Relaxed structures from a DFT study of Si on Ga's site at the threading screw (c-type) dislocation in GaN (P63mc)

They can include metastable forms and reference structures, such as a clean host or a free molecule. Learned potentials proposed many of the starting structures, and made any amorphous part.

The defect in the dipole's cell (Ga335N336Si, net moment 1 μB), relaxed in r2SCAN:
672
Lattice="17.5781 -19.2567 2.5678 20.6375 19.2567 -2.5087 0 0 10.3674" pbc="T T T"
N 15.379 13.295 -1.415
N 16.967 10.529 -1.347
N 23.313 10.563 -1.294
N 24.893 13.333 -1.289
N 20.14 10.548 -1.243
N 18.547 13.308 -1.204
N 21.721 13.323 -1.166
N 20.113 16.083 -0.967
N 23.289 16.095 -0.999
Ga 13.749 8.693 -0.923
Ga 26.513 8.741 -0.862
Ga 15.345 11.448 -0.815
Ga 15.344 5.945 -0.657
Ga 16.94 8.698 -0.686
Ga 23.326 8.729 -0.65
Ga 24.921 11.483 -0.723
Ga 24.916 5.989 -0.639
Ga 20.134 8.715 -0.592
Ga 18.535 11.455 -0.626
Ga 21.729 11.47 -0.596
Ga 16.932 14.204 -0.596
Ga 18.54 5.96 -0.501
Ga 21.73 5.977 -0.492
Ga 20.124 14.212 -0.473
Ga 23.317 14.225 -0.513
N 4.247 3.24 -0.258
Ga 16.953 3.21 -0.32
Ga 20.141 3.222 -0.261
Ga 23.315 3.24 -0.312
Ga 18.511 16.957 -0.272
Ga 21.699 16.966 -0.239
Ga 12.198 0.46 0.022
Ga 15.387 0.465 -0.002
Ga 18.572 0.468 0.016
Ga 21.744 0.48 0.033
Ga 24.891 0.51 0.023
N 32.819 3.258 -0.029
N 7.493 3.228 0.055
N 9.262 0.387 0.234
Ga 2.629 2.288 0.22
Ga 17.01 -2.285 0.331
Ga 5.825 2.285 0.348
Ga 34.442 2.263 0.348
Ga 23.386 -2.266 0.396
N 28.242 -3.176 0.478
Ga 13.827 -2.283 0.487
N 9.051 5.946 0.499
N 31.199 5.98 0.507
Ga 26.562 -2.238 0.626
Ga 31.152 2.62 0.723
N 10.619 8.698 0.69
Ga 24.98 -5.021 0.786
N 8.947 -3.143 0.779
N 10.738 3.21 0.806
Ga 32.881 5.074 0.843
N 29.648 8.749 0.762
N 7.429 -5.921 0.927
Ga 12.244 -5.021 0.914
Ga 10.634 -2.242 0.941
Ga 9.049 2.383 0.87
N 29.336 3.38 0.913
Ga 7.392 5.029 0.868
N 12.221 5.939 0.969
N 28.001 6.045 0.98
N 13.792 8.691 1.033
Ga 26.567 -7.789 1.077
N 31.37 -3.166 1.098
Ga 8.984 7.774 1.145
N 26.46 8.766 1.092
N 15.39 11.434 1.138
Ga 10.65 -7.767 1.152
Ga 28.15 -5.006 1.179
N 24.889 11.511 1.232
N 5.811 -3.161 1.314
N 15.371 5.915 1.299
N 24.885 5.968 1.316
N 16.963 8.682 1.268
N 23.305 8.727 1.304
N 18.552 11.459 1.327
Ga 29.739 -7.796 1.434
Ga 9.063 -4.981 1.369
N 13.8 3.133 1.44
N 26.425 3.188 1.407
Ga 10.581 5.02 1.388
Ga 29.639 5.171 1.437
N 20.135 8.705 1.362
N 21.721 11.482 1.357
N 16.976 14.218 1.356
N 23.303 14.258 1.442
Ga 7.476 -7.765 1.512
N 34.517 -3.175 1.486
Ga 29.733 -2.203 1.503
N 18.549 5.93 1.454
N 21.723 5.949 1.462
Ga 12.162 7.781 1.532
N 20.136 14.236 1.48
N 16.971 3.162 1.638
N 23.31 3.186 1.645
Ga 28.086 7.863 1.587
Ga 13.756 10.53 1.635
Ga 31.325 -5.038 1.65
N 7.16 -0.371 1.66
N 28.246 0.387 1.714
N 20.147 3.177 1.695
Ga 26.511 10.592 1.734
N 18.548 16.993 1.68
N 21.71 17.003 1.715
Ga 5.874 -5.027 1.788
N 1.015 -0.408 1.837
N 4.159 -0.389 1.798
N 32.853 -0.365 1.771
Ga 15.346 7.777 1.837
Ga 15.369 13.249 1.817
Ga 7.395 -2.251 1.888
N 36.053 -0.41 1.887
Ga 28.045 2.315 1.948
Ga 13.75 5.023 1.868
Ga 26.506 5.072 1.869
Ga 24.919 7.823 1.876
Ga 16.95 10.521 1.883
Ga 23.328 10.566 1.936
Ga 24.923 13.329 1.94
N 29.56 -0.249 2.009
N 12.251 0.287 1.978
N 15.416 0.392 1.954
N 18.592 0.416 1.972
N 21.779 0.424 1.992
N 24.982 0.418 1.99
Ga 18.542 7.787 2
Ga 21.733 7.806 2.015
Ga 20.138 10.545 1.987
Ga 18.542 13.282 2.024
Ga 32.894 -2.286 2.092
Ga 12.229 2.216 2.055
Ga 16.948 5.038 2.102
Ga 23.326 5.063 2.113
Ga 21.73 13.304 2.063
N 18.608 -16.023 2.237
Ga 4.245 -2.278 2.182
N 2.619 2.351 2.176
Ga 20.141 5.049 2.177
Ga 23.317 16.062 2.229
N 15.392 -16.03 2.284
N 17.02 -2.337 2.285
N 20.212 -2.327 2.272
Ga 8.803 0.342 2.307
Ga 15.38 2.285 2.322
Ga 24.908 2.319 2.33
N 34.449 2.347 2.306
N 5.803 2.379 2.297
Ga 20.124 16.041 2.261
N 13.839 -2.361 2.438
N 23.416 -2.323 2.355
Ga 18.56 2.297 2.408
Ga 21.74 2.308 2.419
N 16.998 -13.289 2.492
N 20.21 -13.285 2.503
N 18.616 -5.071 2.489
N 21.815 -5.063 2.539
Ga 31.358 0.609 2.547
N 13.793 -13.269 2.638
N 18.608 -10.548 2.603
N 17.012 -7.81 2.631
N 20.214 -7.807 2.617
N 15.421 -5.079 2.589
N 26.649 -2.334 2.606
Ga 34.462 0.443 2.639
Ga 2.594 0.462 2.577
Ga 5.713 0.474 2.579
Ga 37.645 0.452 2.643
N 31.24 2.508 2.643
N 23.424 -13.291 2.686
N 15.404 -10.546 2.681
N 21.815 -10.547 2.681
N 25.012 -5.05 2.741
Ga 17.008 -0.454 2.708
Ga 20.187 -0.447 2.716
Ga 17.01 -16.976 2.78
N 13.813 -7.812 2.8
N 23.415 -7.802 2.755
Ga 13.847 -0.46 2.757
Ga 23.377 -0.434 2.752
Ga 26.588 -0.425 2.781
N 8.963 2.268 2.826
N 7.421 5.057 2.822
N 32.854 5.123 2.793
N 25.016 -10.554 2.913
N 12.197 -10.529 2.92
N 12.234 -5.087 2.866
N 10.68 -2.42 2.901
Ga 18.604 -14.222 3.048
N 26.602 -7.802 3.033
Ga 18.619 -3.202 2.985
Ga 21.807 -3.191 3.024
Ga 4.201 3.212 2.967
Ga 15.412 -14.228 3.108
Ga 21.791 -14.222 3.14
N 10.609 -7.762 3.109
N 28.202 -5.064 3.138
Ga 15.446 -3.209 3.072
Ga 10.716 -0.534 3.108
N 9.031 7.762 3.103
Ga 17.015 -11.471 3.232
Ga 20.201 -11.467 3.235
Ga 17.03 -5.96 3.207
Ga 20.211 -5.953 3.185
Ga 25.005 -3.169 3.196
Ga 32.918 3.242 3.193
Ga 15.432 -8.715 3.343
Ga 18.614 -8.713 3.256
Ga 21.798 -8.709 3.322
Ga 23.393 -5.944 3.313
N 9.01 -4.986 3.33
Ga 7.376 3.177 3.267
Ga 13.832 -11.455 3.388
Ga 23.383 -11.47 3.398
N 29.785 -7.806 3.391
Ga 13.855 -5.97 3.389
Ga 12.303 -3.237 3.369
N 29.929 -2.477 3.443
N 10.627 4.967 3.35
N 29.628 5.113 3.37
Ga 24.975 -8.715 3.535
N 7.429 -7.743 3.469
N 12.204 7.746 3.49
N 28.059 7.828 3.542
Ga 12.239 -8.696 3.579
Ga 26.559 -5.955 3.602
N 31.415 -5.095 3.6
N 13.792 10.519 3.591
Ga 10.647 -11.445 3.701
Ga 10.656 -5.926 3.734
N 5.842 -4.974 3.746
Ga 28.197 -3.232 3.697
Ga 8.978 5.921 3.723
Ga 31.308 5.98 3.742
N 26.483 10.581 3.689
N 7.428 -2.169 3.847
N 13.797 4.981 3.826
N 26.47 5.052 3.826
N 15.378 7.757 3.792
N 24.896 7.808 3.83
N 16.97 10.525 3.836
N 15.385 13.284 3.769
Ga 9.062 -8.677 3.919
Ga 28.15 -8.719 3.862
N 27.971 2.267 3.88
Ga 29.618 3.278 3.928
Ga 10.572 8.692 3.918
N 20.142 10.546 3.94
N 23.312 10.564 3.89
N 24.892 13.336 3.896
Ga 29.75 -5.975 4.015
Ga 9.079 -3.16 3.984
N 32.989 -2.271 4.041
Ga 29.751 -0.676 4.05
N 12.243 2.174 4
Ga 10.565 3.134 3.999
N 18.556 7.773 3.954
N 21.727 7.792 3.968
Ga 29.704 8.738 3.991
N 18.552 13.302 3.977
N 21.722 13.323 4.018
N 4.252 -2.23 4.138
N 16.969 5.007 4.057
N 20.143 5.024 4.13
N 23.31 5.039 4.067
Ga 7.476 -5.92 4.154
Ga 12.154 5.926 4.197
Ga 28.095 6.013 4.228
N 20.114 16.081 4.217
N 23.289 16.096 4.185
Ga 31.395 -3.312 4.349
N 15.386 2.244 4.276
N 24.883 2.288 4.282
Ga 13.75 8.691 4.261
Ga 26.512 8.749 4.326
N 18.563 2.263 4.363
N 21.734 2.274 4.373
Ga 15.348 11.44 4.37
Ga 5.893 -3.17 4.54
N 31.343 0.429 4.506
N 2.64 0.501 4.53
N 5.846 0.535 4.512
Ga 15.345 5.944 4.527
Ga 24.922 5.991 4.544
Ga 16.942 8.695 4.498
Ga 23.327 8.73 4.534
Ga 24.919 11.486 4.463
N 34.488 0.477 4.602
N 37.667 0.49 4.598
Ga 26.511 3.261 4.636
Ga 20.135 8.713 4.592
Ga 18.537 11.451 4.557
Ga 21.729 11.47 4.588
Ga 16.939 14.194 4.584
N 17.008 -16.917 4.737
Ga 34.525 -3.236 4.702
N 13.78 -0.508 4.713
N 16.984 -0.491 4.663
N 20.169 -0.482 4.671
N 23.334 -0.476 4.706
N 26.437 -0.47 4.749
Ga 13.744 3.196 4.662
Ga 18.542 5.959 4.683
Ga 21.734 5.976 4.692
Ga 20.126 14.21 4.711
Ga 23.317 14.226 4.671
N 18.606 -3.225 4.94
Ga 7.504 -0.402 4.9
N 4.249 3.24 4.925
Ga 16.955 3.209 4.865
Ga 20.146 3.222 4.924
Ga 23.327 3.244 4.875
Ga 18.512 16.95 4.915
Ga 21.699 16.965 4.945
N 18.603 -14.174 5.002
N 15.397 -3.23 5.029
N 21.814 -3.221 4.981
Ga 32.885 -0.521 5.002
Ga 4.253 -0.448 5.032
Ga 28.058 0.513 4.951
N 15.403 -14.175 5.064
N 21.8 -14.167 5.093
N 20.216 -5.963 5.14
Ga 1.05 -0.461 5.065
Ga 36.077 -0.478 5.112
N 10.464 -0.404 5.088
N 32.864 3.24 5.12
N 17.006 -11.439 5.186
N 20.209 -11.438 5.188
N 18.612 -8.702 5.209
N 17.01 -5.964 5.162
N 25.027 -3.216 5.157
Ga 12.198 0.461 5.206
Ga 15.388 0.465 5.182
Ga 18.575 0.468 5.2
Ga 21.75 0.481 5.218
Ga 24.902 0.514 5.206
N 7.495 3.227 5.239
N 13.808 -11.427 5.343
N 15.408 -8.698 5.298
N 21.817 -8.705 5.276
N 13.799 -5.957 5.345
N 23.423 -5.964 5.269
N 12.169 -3.202 5.332
N 23.41 -11.451 5.352
N 9.262 0.388 5.418
Ga 2.633 2.287 5.404
Ga 15.423 -16.058 5.504
Ga 18.602 -16.05 5.464
N 12.201 -8.689 5.535
N 25.016 -8.721 5.491
Ga 17.012 -2.284 5.514
Ga 20.201 -2.279 5.499
Ga 5.827 2.285 5.531
Ga 34.478 2.266 5.533
N 26.621 -5.962 5.56
Ga 23.391 -2.264 5.58
Ga 17.012 -13.301 5.72
Ga 20.193 -13.296 5.732
N 10.609 -11.439 5.658
N 10.591 -5.926 5.694
Ga 18.615 -5.034 5.719
N 28.261 -3.174 5.659
Ga 13.828 -2.282 5.67
Ga 31.344 2.16 5.672
N 9.051 5.944 5.682
N 31.245 5.978 5.696
Ga 18.608 -10.544 5.833
N 28.197 -8.735 5.819
Ga 20.207 -7.787 5.847
Ga 15.43 -5.035 5.819
Ga 21.802 -5.029 5.767
Ga 26.574 -2.239 5.805
Ga 13.842 -13.284 5.878
Ga 23.376 -13.304 5.912
Ga 15.429 -10.539 5.914
Ga 21.793 -10.544 5.91
N 9.019 -8.685 5.875
Ga 17.022 -7.788 5.863
N 29.674 3.206 5.874
N 10.619 8.694 5.874
N 29.662 8.736 5.947
Ga 13.837 -7.784 6.031
Ga 23.392 -7.788 5.983
N 29.793 -5.966 5.972
Ga 24.983 -5.02 5.969
N 8.947 -3.14 5.963
N 10.739 3.21 5.99
Ga 32.879 5.008 6.026
Ga 24.978 -10.558 6.14
Ga 12.244 -10.529 6.148
N 7.428 -5.916 6.111
Ga 12.246 -5.017 6.098
Ga 10.634 -2.241 6.125
Ga 9.05 2.383 6.054
Ga 7.392 5.028 6.052
N 12.222 5.938 6.153
N 28.084 5.965 6.176
N 13.793 8.687 6.217
Ga 10.652 -7.76 6.337
Ga 26.568 -7.79 6.259
N 31.399 -3.199 6.281
Ga 8.984 7.772 6.329
N 26.488 8.734 6.28
N 15.393 11.426 6.323
Ga 28.153 -5.013 6.361
N 24.899 11.499 6.417
N 5.811 -3.159 6.498
Ga 29.738 5.005 6.544
N 15.374 5.913 6.484
N 24.918 5.948 6.499
N 16.966 8.677 6.452
N 20.142 8.698 6.546
N 23.318 8.717 6.488
N 18.558 11.449 6.51
N 21.727 11.477 6.542
N 16.989 14.194 6.536
Ga 29.739 -7.801 6.618
Ga 9.063 -4.978 6.553
N 13.802 3.132 6.624
N 26.56 3.159 6.589
Ga 10.582 5.019 6.572
N 18.556 5.926 6.638
N 21.738 5.941 6.647
N 23.308 14.254 6.626
Ga 7.476 -7.759 6.697
N 34.529 -3.188 6.657
Ga 29.76 -2.253 6.681
Ga 12.163 7.779 6.716
N 20.14 14.232 6.664
Ga 31.331 -5.059 6.841
N 7.16 -0.369 6.845
N 16.977 3.161 6.822
N 23.356 3.177 6.831
Ga 28.12 7.81 6.764
Ga 13.756 10.526 6.819
N 28.387 0.387 6.906
N 20.163 3.174 6.88
Ga 26.522 10.572 6.916
N 18.549 16.987 6.868
N 21.712 17.002 6.898
Ga 5.873 -5.025 6.972
N 1.012 -0.41 7.021
N 4.158 -0.389 6.982
N 32.792 -0.42 6.988
Ga 15.347 7.775 7.02
Ga 15.372 13.243 7
Ga 7.395 -2.25 7.072
N 36.042 -0.42 7.072
N 15.418 0.392 7.138
Ga 28.246 2.316 7.092
Ga 13.752 5.022 7.052
Ga 26.547 5.048 7.051
Ga 24.934 7.808 7.058
Ga 16.953 10.517 7.067
Ga 23.335 10.559 7.119
Ga 24.927 13.322 7.123
N 29.718 -0.275 7.185
N 12.252 0.286 7.162
N 18.598 0.416 7.156
N 21.792 0.423 7.175
N 25.013 0.409 7.17
Ga 12.231 2.216 7.239
Ga 18.546 7.784 7.184
Ga 21.741 7.8 7.199
Ga 20.144 10.539 7.171
Ga 18.551 13.27 7.209
Ga 21.734 13.3 7.247
Ga 32.911 -2.339 7.29
Ga 16.952 5.037 7.286
Ga 23.346 5.055 7.297
N 18.615 -16.022 7.419
Ga 4.245 -2.277 7.366
N 2.621 2.351 7.36
Ga 20.15 5.047 7.361
Ga 20.128 16.039 7.445
Ga 23.319 16.059 7.412
N 15.414 -16.026 7.459
N 17.021 -2.337 7.469
N 20.214 -2.326 7.455
N 23.418 -2.322 7.539
Ga 8.804 0.342 7.492
Ga 15.384 2.285 7.506
Ga 24.975 2.311 7.502
N 34.482 2.338 7.489
N 5.804 2.38 7.481
N 13.84 -2.362 7.622
N 31.505 2.066 7.55
Ga 18.57 2.297 7.592
Ga 21.765 2.306 7.601
N 17.003 -13.288 7.676
N 20.212 -13.285 7.686
N 18.616 -5.07 7.673
N 21.814 -5.063 7.722
N 13.795 -13.285 7.835
N 18.608 -10.548 7.786
N 17.012 -7.811 7.816
N 20.213 -7.807 7.801
N 15.421 -5.079 7.773
N 26.65 -2.348 7.782
Si 31.402 0.422 7.766
Ga 34.455 0.444 7.82
Ga 2.592 0.462 7.761
Ga 5.712 0.474 7.763
Ga 37.639 0.45 7.826
N 23.424 -13.293 7.87
N 15.404 -10.549 7.868
N 21.815 -10.548 7.864
N 23.413 -7.804 7.938
N 25.009 -5.054 7.925
Ga 13.848 -0.46 7.941
Ga 17.011 -0.454 7.891
Ga 20.194 -0.446 7.9
Ga 23.391 -0.432 7.937
Ga 17.022 -16.975 7.965
N 13.814 -7.812 7.985
Ga 26.61 -0.439 7.967
N 8.964 2.269 8.01
N 32.818 5.025 7.984
N 7.421 5.058 8.006
N 25.014 -10.559 8.096
N 12.202 -10.531 8.104
N 12.234 -5.088 8.05
N 10.68 -2.421 8.085
Ga 18.607 -14.222 8.232
N 26.597 -7.815 8.214
Ga 18.62 -3.201 8.169
Ga 21.807 -3.19 8.207
Ga 4.201 3.211 8.152
Ga 15.42 -14.23 8.295
Ga 21.791 -14.222 8.324
N 10.611 -7.766 8.294
N 28.186 -5.101 8.316
Ga 15.447 -3.209 8.256
Ga 10.716 -0.534 8.292
N 9.03 7.763 8.287
Ga 17.016 -11.472 8.416
Ga 20.201 -11.467 8.419
Ga 18.614 -8.713 8.44
Ga 17.03 -5.961 8.392
Ga 20.21 -5.952 8.369
Ga 25.001 -3.171 8.379
Ga 32.849 3.123 8.355
Ga 15.431 -8.719 8.528
Ga 21.796 -8.709 8.505
Ga 23.39 -5.946 8.496
N 9.011 -4.988 8.514
Ga 7.376 3.177 8.451
N 10.627 4.967 8.534
N 29.604 4.995 8.522
Ga 13.828 -11.469 8.573
Ga 23.382 -11.473 8.582
N 29.784 -7.814 8.575
Ga 13.855 -5.972 8.573
Ga 12.304 -3.238 8.553
N 29.879 -2.574 8.596
Ga 24.97 -8.722 8.719
N 7.434 -7.75 8.653
N 12.204 7.747 8.674
N 28.063 7.805 8.719
Ga 12.241 -8.7 8.763
Ga 26.547 -5.973 8.787
N 31.415 -5.113 8.789
N 13.79 10.522 8.775
Ga 10.657 -11.462 8.891
Ga 10.656 -5.929 8.918
N 5.844 -4.978 8.929
Ga 28.16 -3.279 8.881
Ga 8.978 5.921 8.907
Ga 31.267 5.919 8.908
N 26.485 10.573 8.87
Ga 28.148 -8.724 9.046
N 7.428 -2.17 9.031
N 13.796 4.982 9.009
N 26.457 5.033 9.009
N 15.377 7.758 8.976
N 24.895 7.802 9.012
Ga 9.065 -8.688 9.102
N 27.925 2.221 9.06
N 18.554 7.775 9.137
Ga 10.572 8.694 9.101
Ga 29.746 -5.983 9.199
Ga 9.079 -3.162 9.167
N 33.016 -2.343 9.228
Ga 29.712 -0.781 9.224
N 12.242 2.174 9.183
Ga 10.565 3.134 9.182
N 16.968 5.008 9.24
N 21.726 7.792 9.151
Ga 29.701 8.723 9.173
Ga 7.478 -5.925 9.338
N 4.253 -2.231 9.321
N 20.14 5.024 9.314
N 23.304 5.036 9.25
N 31.366 0.113 9.432
Ga 29.497 3.246 9.358
Ga 12.153 5.927 9.38
Ga 28.086 5.99 9.393
Ga 31.384 -3.32 9.529
N 15.384 2.244 9.459
N 18.559 2.262 9.545
N 24.858 2.272 9.45
N 21.724 2.271 9.553
Ga 5.894 -3.173 9.723
N 2.639 0.501 9.714
N 5.845 0.535 9.696
N 16.981 -0.492 9.846
N 34.483 0.48 9.773
N 37.664 0.489 9.78
Ga 13.743 3.196 9.846
Ga 26.471 3.246 9.82
N 17.016 -16.92 9.921
Ga 34.54 -3.268 9.896
N 13.779 -0.509 9.897
N 20.165 -0.484 9.854
N 23.324 -0.48 9.889
N 26.411 -0.488 9.921
N 18.604 -3.228 10.124
Ga 7.503 -0.403 10.083
Ga 28.043 0.483 10.123
N 18.601 -14.175 10.187
N 15.396 -3.232 10.213
N 21.809 -3.224 10.164
Ga 32.908 -0.558 10.173
Ga 1.048 -0.461 10.248
Ga 4.252 -0.448 10.215
N 15.4 -14.184 10.251
N 21.799 -14.167 10.277
N 17.007 -5.968 10.346
N 20.214 -5.965 10.324
N 25.019 -3.221 10.34
Ga 36.073 -0.477 10.294
N 10.464 -0.405 10.272
N 17.003 -11.443 10.37
N 20.207 -11.439 10.372
N 18.609 -8.704 10.393
N 13.794 -11.458 10.527
N 23.409 -11.451 10.536
N 15.402 -8.709 10.482
N 21.815 -8.706 10.46
N 13.797 -5.963 10.53
N 23.421 -5.966 10.453
N 12.168 -3.204 10.516
Ga 18.604 -16.052 10.648
Ga 15.427 -16.066 10.693
N 12.196 -8.706 10.721
N 25.015 -8.722 10.676
N 26.618 -5.963 10.747
Ga 20.198 -2.28 10.683
N 10.6 -11.479 10.849
Ga 17.006 -13.304 10.905
Ga 20.191 -13.297 10.915
N 10.591 -5.932 10.878
Ga 18.612 -5.036 10.903
Ga 13.81 -13.328 11.047
Ga 18.605 -10.546 11.016
N 28.197 -8.733 11.003
Ga 17.017 -7.794 11.046
Ga 20.204 -7.789 11.031
Ga 15.427 -5.039 11.003
Ga 21.8 -5.031 10.951
Ga 23.375 -13.304 11.096
Ga 15.417 -10.555 11.095
Ga 21.792 -10.545 11.093
N 9.02 -8.697 11.059
Ga 13.832 -7.793 11.214
Ga 23.39 -7.789 11.167
N 29.789 -5.96 11.157
Ga 12.234 -10.552 11.331
Ga 24.977 -10.558 11.324
